Relaxed surfaces of SnGeO4 (P-421m)

Miller indices refer to the conventional cell with roughly a = 4.6 Å, c = 6.0 Å. A slab's termination, or an adsorbate's site, needn't be the most stable one. Unless it was free, the lattice is the bulk crystal's, which may come from another functional.

A (302) slab (16 Ge, 64 O and 16 Sn atoms), relaxed in r2SCAN:
96
Lattice="4.5844 0 0 0 20.4253 0 0 0 25.5693" pbc="T T F"
O 4.058 2.427 7.06
O 1.263 4.591 7.106
O 2.751 8.017 7.192
O 0.882 19.977 7.336
Sn 2.118 6.219 7.602
Ge 0.067 0.984 7.83
O 4.053 15.347 8.345
Sn 0.048 3.74 8.514
O 3.078 10.417 8.464
O 0.894 12.501 8.576
O 1.509 17.299 8.593
O 3.187 0.433 8.719
O 3.646 5.55 8.698
Ge 2.394 8.822 8.798
Sn 2.083 19.111 8.766
O 1.06 1.957 8.981
O 1.142 7.255 8.964
Ge 0.075 13.905 9.1
Sn 2.193 11.569 9.844
Sn 0.031 16.657 9.798
O 3.232 3.007 9.911
O 3.729 18.537 9.906
O 3.55 8.063 9.977
O 1.295 9.717 10.028
O 3.22 13.347 10.023
O 0.898 4.801 10.118
Ge 2.363 1.344 10.203
Ge 4.556 6.448 10.193
O 1.038 14.862 10.287
O 1.342 20.149 10.314
O 3.228 15.916 11.198
O 3.705 0.665 11.319
O 3.641 10.99 11.317
Sn 2.331 4.094 11.421
O 3.218 5.908 11.392
Sn 4.531 9.144 11.414
Ge 4.572 19.395 11.446
O 1.332 12.559 11.511
Ge 2.327 14.212 11.454
O 0.849 17.731 11.456
O 1.525 2.233 11.593
O 0.892 7.312 11.582
O 3.672 13.572 12.616
O 3.21 18.86 12.638
O 3.825 3.514 12.696
O 3.106 8.421 12.68
Ge 4.548 11.904 12.696
Sn 2.335 17.017 12.664
Sn 0.043 1.642 12.905
Ge 2.256 6.755 12.873
O 0.814 10.238 12.889
O 1.532 15.145 12.873
O 0.918 20.224 12.931
O 1.38 5.087 12.954
O 3.184 11.347 13.988
O 3.818 16.426 13.977
O 3.141 0.928 14.113
Ge 0.035 4.447 14.116
O 3.624 6.099 14.058
Sn 0.039 14.564 14.148
Ge 2.279 19.689 14.123
Sn 2.239 9.515 14.155
O 0.925 12.751 14.177
O 1.413 17.994 14.25
O 1.349 7.669 14.252
O 0.935 2.743 14.371
O 3.33 3.797 15.282
O 3.634 18.936 15.255
Ge 2.264 12.211 15.376
Ge 0.071 17.315 15.366
O 0.928 5.312 15.546
O 3.587 8.942 15.541
O 3.19 13.858 15.452
O 1.258 10.596 15.592
O 1.436 0.122 15.664
Sn 4.485 7.09 15.725
O 0.94 15.652 15.659
Sn 2.323 2.002 15.771
Ge 2.367 4.754 16.469
O 3.434 11.404 16.605
O 3.352 16.702 16.589
Ge 0.102 9.836 16.772
Sn 4.376 19.973 16.803
O 1.354 13.109 16.872
O 0.895 18.226 16.851
O 3.801 1.36 16.977
O 3.186 6.158 16.994
O 0.786 8.242 17.106
Sn 2.341 14.919 17.056
O 1.76 3.312 17.224
Ge 2.36 17.675 17.739
Sn 4.41 12.439 17.967
O 3.175 19.107 18.233
O 0.459 10.642 18.377
O 3.555 14.068 18.464
O 1.765 16.232 18.509
